Relaxed structures from a DFT study of NH3 adsorbed on Ru(0001)

They can include metastable forms and reference structures, such as a clean host or a free molecule. Learned potentials proposed many of the starting structures, and made any amorphous part.

A slab (H3NRu64), relaxed in rev-vdW-DF2 with the first 32 atoms held:
68
Lattice="10.8425 0 0 -5.4212 9.3898 0 0 0 22.5" pbc="T T F"
Ru 0 1.565 6
Ru 2.711 1.565 6
Ru 5.421 1.565 6
Ru 8.132 1.565 6
Ru -1.355 3.912 6
Ru 1.355 3.912 6
Ru 4.066 3.912 6
Ru 6.777 3.912 6
Ru -2.711 6.26 6
Ru 0 6.26 6
Ru 2.711 6.26 6
Ru 5.421 6.26 6
Ru -4.066 8.607 6
Ru -1.355 8.607 6
Ru 1.355 8.607 6
Ru 4.066 8.607 6
Ru 1.355 0.783 8.138
Ru 4.066 0.783 8.138
Ru 6.777 0.783 8.138
Ru 9.487 0.783 8.138
Ru 0 3.13 8.138
Ru 2.711 3.13 8.138
Ru 5.421 3.13 8.138
Ru 8.132 3.13 8.138
Ru -1.355 5.477 8.138
Ru 1.355 5.477 8.138
Ru 4.066 5.477 8.138
Ru 6.777 5.477 8.138
Ru -2.711 7.825 8.138
Ru 0 7.825 8.138
Ru 2.711 7.825 8.138
Ru 5.421 7.825 8.138
Ru 0.007 1.561 10.271
Ru 2.716 1.561 10.262
Ru 5.429 1.56 10.27
Ru 8.14 1.562 10.261
Ru -1.349 3.908 10.271
Ru 1.362 3.909 10.271
Ru 4.071 3.908 10.27
Ru 6.785 3.908 10.271
Ru -2.703 6.256 10.27
Ru 0.008 6.254 10.261
Ru 2.717 6.255 10.271
Ru 5.429 6.256 10.264
Ru -4.059 8.605 10.27
Ru -1.347 8.604 10.27
Ru 1.36 8.604 10.268
Ru 4.074 8.604 10.27
Ru 1.371 0.759 12.327
Ru 4.062 0.785 12.335
Ru 6.788 0.786 12.335
Ru 9.478 0.756 12.326
Ru 2.74 3.128 12.325
Ru 5.424 3.124 12.334
Ru 8.111 3.128 12.326
Ru -1.365 5.498 12.324
Ru 1.373 5.498 12.328
Ru 4.066 5.473 12.332
Ru 6.784 5.473 12.332
Ru -2.704 7.826 12.334
Ru 0.003 7.813 12.335
Ru 2.711 7.825 12.333
Ru 5.425 7.827 12.332
Ru 0.003 3.128 12.39
N 0.007 3.13 14.592
H -0.254 2.205 14.95
H 0.94 3.366 14.944
H -0.662 3.82 14.947

A slab (H3NRu64), relaxed in rev-vdW-DF2 with the first 32 atoms held:
68
Lattice="10.8425 0 0 -5.4212 9.3898 0 0 0 22.5" pbc="T T F"
Ru 0 1.565 6
Ru 2.711 1.565 6
Ru 5.421 1.565 6
Ru 8.132 1.565 6
Ru -1.355 3.912 6
Ru 1.355 3.912 6
Ru 4.066 3.912 6
Ru 6.777 3.912 6
Ru -2.711 6.26 6
Ru 0 6.26 6
Ru 2.711 6.26 6
Ru 5.421 6.26 6
Ru -4.066 8.607 6
Ru -1.355 8.607 6
Ru 1.355 8.607 6
Ru 4.066 8.607 6
Ru 1.355 0.783 8.138
Ru 4.066 0.783 8.138
Ru 6.777 0.783 8.138
Ru 9.487 0.783 8.138
Ru 0 3.13 8.138
Ru 2.711 3.13 8.138
Ru 5.421 3.13 8.138
Ru 8.132 3.13 8.138
Ru -1.355 5.477 8.138
Ru 1.355 5.477 8.138
Ru 4.066 5.477 8.138
Ru 6.777 5.477 8.138
Ru -2.711 7.825 8.138
Ru 0 7.825 8.138
Ru 2.711 7.825 8.138
Ru 5.421 7.825 8.138
Ru 0.008 1.56 10.271
Ru 2.717 1.561 10.271
Ru 5.428 1.562 10.271
Ru 8.137 1.56 10.27
Ru -1.348 3.908 10.264
Ru 1.363 3.908 10.27
Ru 4.074 3.907 10.261
Ru 6.783 3.907 10.271
Ru -2.703 6.257 10.27
Ru 0.007 6.258 10.27
Ru 2.719 6.256 10.27
Ru 5.426 6.257 10.268
Ru -4.058 8.604 10.261
Ru -1.349 8.603 10.271
Ru 1.361 8.604 10.262
Ru 4.073 8.602 10.27
Ru 1.334 0.78 12.326
Ru 6.806 0.781 12.325
Ru 9.49 0.777 12.334
Ru 0.008 3.126 12.332
Ru 8.132 3.125 12.332
Ru 2.701 3.151 12.324
Ru 5.439 3.151 12.328
Ru -1.352 5.48 12.332
Ru 1.361 5.478 12.334
Ru 4.069 5.466 12.335
Ru 6.777 5.477 12.333
Ru -2.72 7.798 12.326
Ru 0.015 7.802 12.327
Ru 2.707 7.827 12.335
Ru 5.433 7.828 12.335
Ru 4.069 0.78 12.39
N 4.07 0.782 14.593
H 4.997 1.037 14.949
H 3.386 1.458 14.948
H -1.595 9.242 14.95
